Relaxed surfaces of Cu3AsSe3S (Cm)

Miller indices refer to the conventional cell with roughly a = 7.8 Å, b = 7.8 Å, c = 6.7 Å, beta = 125.3°. A slab's termination, or an adsorbate's site, needn't be the most stable one. Unless it was free, the lattice is the bulk crystal's, which may come from another functional.

A (010) slab (6 As, 18 Cu, 6 S and 18 Se atoms), relaxed in r2SCAN:
48
Lattice="7.7396 0 0 0.0689 10.9052 0 0 0 26.0274" pbc="T T F"
Se 0.208 1.255 6.921
Se 4.002 1.473 7.332
Cu 6.165 2.32 7.836
Cu 1.903 2.437 7.926
Cu 0.037 0.065 8.945
As 0.175 5.757 8.944
Se 2.121 9.527 9.035
Se 5.946 4.268 9.114
S 5.926 9.658 9.089
As 4.008 0.001 9.177
S 1.952 4.274 9.155
Cu 3.87 5.257 9.614
Cu 5.977 8.376 10.913
Se 0.081 1.462 10.989
Cu 2.024 2.883 10.951
Se 3.955 1.462 11.135
Cu 5.895 2.909 11.116
Se 0.112 6.892 11.073
Se 3.973 7.066 11.09
Cu 1.984 8.412 11.115
As 0.118 0.116 12.998
Se 2.048 4.11 13.008
S 5.874 4.163 12.996
Cu 7.758 5.428 13.01
As 4.022 5.568 13.029
S 2.038 9.616 13.031
Se 5.952 9.562 13.019
Cu 3.922 10.881 13.017
Se 0.069 1.613 14.937
Cu 5.82 2.959 14.913
Se 0.12 6.914 14.893
Cu 2.059 8.362 14.912
Se 3.948 1.439 14.954
Se 3.985 6.915 15.038
Cu 2.073 2.923 15.114
Cu 5.928 8.335 15.076
Cu 7.774 10.709 16.413
S 2.022 4.206 16.938
As 0.173 5.454 16.85
Se 2.111 9.72 16.914
S 5.856 9.727 16.872
Se 5.957 4.074 16.992
As 4.01 0.304 17.084
Cu 3.941 5.517 17.082
Cu 5.807 7.89 18.101
Cu 2.33 7.772 18.192
Se 0.167 6.925 18.696
Se 4.113 6.708 19.106
